Relaxed structures from a DFT study of a Si dangling bond (backed by three C) near the interface of SiO2 on 4H-SiC(1-100)

They can include metastable forms and reference structures, such as a clean host or a free molecule. Learned potentials proposed many of the starting structures, and made any amorphous part.

A reaction's end (C80H5O69Si112, net moment 1 μB), relaxed in HSE06 under constraints:
266
Lattice="12.3112 0 0 0 10.0772 0 -0.1149 0.7693 25.09" pbc="T T T"
Si 7.63 5.17 0.194
Si 4.533 5.282 0.183
C 7.77 7.075 0.208
C 4.615 7.196 0.164
H 3.044 10.031 0.185
Si 1.486 5.297 0.328
C 1.499 7.187 0.253
Si 10.755 5.149 0.366
C 10.748 7.04 0.377
Si 6.104 2.695 1.149
Si 3.034 2.789 1.131
C 9.158 4.544 1.139
C 6.081 4.58 1.06
Si 3.065 7.765 1.14
Si 6.173 7.773 1.063
Si 9.192 2.7 1.239
Si 12.302 2.652 1.171
C -0.004 4.539 1.186
C 3.042 4.682 1.194
Si 9.221 7.759 1.21
Si 12.287 7.763 1.193
C 3.051 9.633 1.209
C 12.242 9.642 1.208
C 6.176 9.657 1.173
C 9.199 9.656 1.195
Si 4.6 0.206 2.031
C 1.537 2.09 2.039
C 4.557 2.105 2.011
Si 1.507 0.197 2.051
Si 7.672 0.193 2.1
Si 10.73 0.189 2.106
C 7.64 2.089 2.077
C 10.75 2.084 2.081
Si 6.117 5.221 2.88
Si 9.186 5.215 2.922
C 3.061 7.142 2.926
C 6.156 7.12 2.86
Si 12.289 5.204 2.956
Si 3.052 5.255 2.956
C 9.214 7.111 2.957
C 12.292 7.104 2.95
Si 1.52 2.71 3.82
Si 4.577 2.713 3.801
Si 7.658 2.71 3.834
Si 10.748 2.707 3.84
C 1.518 4.6 3.847
C 4.592 4.604 3.81
C 7.65 4.598 3.806
C 10.733 4.594 3.821
Si 7.67 7.739 3.816
Si 10.755 7.735 3.841
Si 1.52 7.75 3.829
Si 4.611 7.756 3.787
C 1.507 9.638 3.827
C 4.602 9.644 3.81
C 7.675 9.627 3.853
C 10.743 9.624 3.86
Si 3.054 0.188 4.701
Si 6.13 0.191 4.71
Si 9.21 0.185 4.737
Si 12.287 0.188 4.725
C 3.05 2.084 4.701
C 6.118 2.084 4.692
C 9.206 2.083 4.719
C 12.288 2.085 4.712
Si 1.51 5.23 5.618
Si 4.593 5.231 5.584
Si 7.664 5.23 5.587
Si 10.741 5.229 5.598
C 1.517 7.124 5.61
C 4.603 7.127 5.574
C 7.673 7.121 5.591
C 10.752 7.119 5.611
Si 3.046 2.709 6.47
Si 6.128 2.708 6.458
Si 9.213 2.709 6.49
Si 12.28 2.711 6.483
C 3.057 4.6 6.494
C 6.125 4.595 6.464
C 9.209 4.598 6.481
C 12.272 4.6 6.497
Si -0.026 7.746 6.502
Si 3.064 7.745 6.481
Si 6.138 7.749 6.472
Si 9.213 7.747 6.488
C -0.026 9.634 6.497
C 3.051 9.634 6.479
C 6.136 9.636 6.48
C 9.218 9.635 6.503
C 4.592 2.081 7.323
C 7.668 2.084 7.349
C 1.5 2.083 7.354
C 10.754 2.092 7.394
Si 1.51 10.266 7.372
Si 4.593 10.263 7.351
Si 7.676 10.268 7.367
Si 10.756 10.27 7.394
Si 6.126 5.228 8.23
C 6.149 7.12 8.24
Si 3.057 5.226 8.279
Si 9.213 5.232 8.259
Si 12.264 5.23 8.28
C -0.033 7.122 8.285
C 3.066 7.121 8.267
C 9.217 7.125 8.262
Si 1.49 2.701 9.122
Si 4.596 2.708 9.073
Si 7.668 2.712 9.115
C 1.492 4.592 9.145
C 7.66 4.599 9.091
Si 1.517 7.746 9.149
Si 4.626 7.735 9.136
Si 7.682 7.752 9.141
C 4.6 9.619 9.115
C 7.686 9.638 9.136
Si 10.755 2.717 9.181
C 4.612 4.597 9.162
C 10.73 4.609 9.208
Si 10.736 7.752 9.179
C 1.504 9.633 9.15
C 10.762 9.642 9.172
C 3.056 2.05 9.904
C 6.113 2.073 9.949
C 9.199 2.085 10.014
Si 3.063 10.23 9.999
Si 6.134 10.268 9.981
Si 9.221 10.28 10.039
C -0.011 2.101 10.102
Si -0.018 10.274 10.081
Si 7.652 5.239 10.835
Si 1.483 5.239 10.911
C 1.522 7.129 10.926
C 4.671 7.116 10.92
C 7.691 7.138 10.92
Si 4.651 5.223 10.971
Si 10.718 5.261 11.015
C 10.716 7.154 10.984
Si 3.037 2.705 11.6
Si 6.072 2.682 11.699
C 3.035 4.592 11.732
C 6.144 9.681 11.746
Si 9.211 2.691 11.785
C 6.21 4.554 11.843
C 9.119 4.57 11.78
Si 3.116 7.698 11.765
Si -0.027 7.764 11.802
Si 6.187 7.806 11.809
C 3.077 9.571 11.78
C 9.226 9.702 11.827
Si -0.01 2.755 11.916
C -0.044 4.651 11.92
Si 9.181 7.825 11.861
C -0.014 9.629 11.88
C 1.619 2.053 12.645
C 4.518 2.102 12.577
C 7.605 2.126 12.625
Si 4.595 10.294 12.618
C 10.738 2.092 12.704
Si 1.577 10.224 12.685
Si 7.652 10.336 12.656
Si 10.765 10.297 12.784
O 8.69 4.948 13.132
O 3.285 6.927 13.218
O 12.236 7.103 13.301
Si 2.988 5.338 13.436
O 6.421 7.48 13.426
Si 7.149 4.452 13.509
O 8.991 7.574 13.492
Si 0.081 5.509 13.607
H 10.671 2.481 13.729
O 2.124 2.529 13.925
O 7.312 2.84 13.861
H 4.645 9.822 14.035
Si 3.763 2.781 14.115
O 1.564 5.253 14.178
O 1.75 9.715 14.214
O 7.611 9.723 14.167
O 3.997 4.405 14.311
Si 7.672 8.097 14.317
O 10.824 9.842 14.36
O 6.617 5.117 14.847
O 11.395 5.093 14.805
H 5.082 8.651 14.957
O 4.189 2.09 15.485
Si 1.771 9.009 15.666
O 2.794 7.747 15.769
O 7.675 7.824 15.91
Si 11.192 9.427 15.887
O 0.242 8.541 15.95
Si 11.348 4.688 16.37
Si 6.108 5.157 16.378
O 11.03 3.105 16.456
O 5.08 6.405 16.498
O 9.966 8.689 16.604
O 2.292 10.107 16.749
O 11.521 0.631 16.793
Si 4.197 2.841 16.92
Si 3.995 7.535 16.854
O 5.49 3.78 16.958
O 2.961 3.862 17.108
O 0.46 4.934 17.137
O 10.141 5.454 17.099
O 7.442 5.257 17.23
Si 8.514 8.356 17.23
O 4.621 9.028 17.175
Si 11.703 2.043 17.472
O 0.939 2.433 17.719
Si 1.537 3.934 17.845
Si 3.572 10.159 17.75
O 4.17 1.578 17.939
Si 8.802 5.532 18.002
O 7.786 9.638 17.96
O 3.246 7.111 18.235
O 8.672 7.14 18.324
O 11.039 2.146 18.932
O 8.874 4.37 19.147
O 3.144 9.61 19.214
O 1.802 4.341 19.383
Si 8.012 10.208 19.498
Si 3.319 8.029 19.569
O 9.581 9.793 19.638
O 7.883 1.792 19.78
O 4.8 7.8 20.16
Si 8.548 3.258 20.313
O 11.691 8.174 20.372
Si 11.274 2.174 20.533
O 2.077 7.614 20.484
O 7.003 9.323 20.465
Si 10.665 9.387 20.76
Si 1.2 4.35 20.881
O 0.19 3.097 21.02
O 11.522 0.659 21.054
O 9.897 2.806 21.089
O 0.388 5.748 21.07
Si 0.607 7.355 21.087
Si 6.099 8.082 21.071
O 6.919 6.689 21.25
O 7.775 4.195 21.431
O 2.428 4.154 21.955
O 9.675 8.985 21.964
Si 7.789 5.658 22.165
O 9.227 6.438 22.355
O 5.488 8.363 22.534
O 0.627 7.904 22.593
Si 9.37 7.896 23.081
O 2.939 8.981 23.138
Si 2.742 4.515 23.502
Si 4.477 8.94 23.627
O 7.313 5.476 23.719
Si 1.41 8.799 23.662
O 0.767 10.307 23.704
O 4.091 5.425 23.765
O 4.971 10.502 23.758
O 7.652 0.905 23.881
O 10.497 0.874 23.914
O 1.46 5.427 23.921
O 8 8.243 23.926
H 10.691 5.503 24.044
O 10.643 8.116 24.063
Si 11.985 1.041 24.583
Si 6.178 1.122 24.572
Si 9.074 1.211 24.621
O 2.861 3.271 24.576
O -0.089 2.657 24.783
O 5.965 2.729 24.762
O 9.086 2.83 24.83
